Relaxed point defects in Ru2SSe3 (P21)

Each is one defect in a periodic cell, named by the atoms that it adds and removes. Nearby atoms may have rearranged, and its site needn't be the most stable one. Unless it was free, the lattice is the bulk crystal's, which may come from another functional.

One interstitial H atom (HRu16S8Se24, charge +1), relaxed in r2SCAN+rVV10:
49
Lattice="-5.8357 5.8714 5.8283 5.8357 5.8714 -5.8283 -5.9055 5.8714 -5.9187" pbc="T T T"
Se -0.751 12.427 -9.585
Se 0.652 9.497 -8.055
Se -3.652 12.419 -8.074
Ru -2.966 8.83 -7.308
Ru -0.09 11.729 -7.343
S -2.293 11.056 -6.667
Se -0.73 8.109 -6.63
Se -5.193 5.169 -5.179
Se -5.202 11.027 -5.164
Se 0.683 5.168 -5.136
S -3.634 8.126 -5.13
S 2.23 8.132 -5.089
S -3.654 13.985 -5.148
Ru -2.954 5.9 -4.489
Ru -5.849 8.781 -4.462
Ru -2.961 11.772 -4.496
Ru -5.848 14.654 -4.47
Ru 2.915 5.897 -4.448
Ru 0.026 8.806 -4.42
Se -0.714 6.604 -3.758
Se -6.592 12.431 -3.756
Se -2.275 9.499 -3.746
Se -0.724 12.431 -3.707
H -0.976 4.885 -2.389
Se 0.732 3.571 -2.167
Se -3.644 6.569 -2.189
Se -5.19 9.494 -2.217
Se 0.689 9.501 -2.181
Se -9.5 12.421 -2.218
Se -3.633 12.431 -2.186
Ru -0.095 5.817 -1.502
Ru -8.824 8.824 -1.484
Ru -5.921 11.725 -1.515
Ru -0.055 11.723 -1.465
Ru -2.948 2.963 -1.434
Ru -2.955 8.831 -1.441
Se -6.581 8.107 -0.792
Se -0.72 8.124 -0.759
S -8.131 11.057 -0.841
S -2.266 11.064 -0.8
Se -0.714 2.224 -0.739
S -2.315 5.199 -0.745
Se -5.167 5.182 0.696
S -3.607 8.129 0.747
Ru -2.925 5.901 1.397
Ru -5.81 8.79 1.416
Se -2.236 3.617 2.133
Se -8.119 9.481 2.069
Se -2.23 9.492 2.123
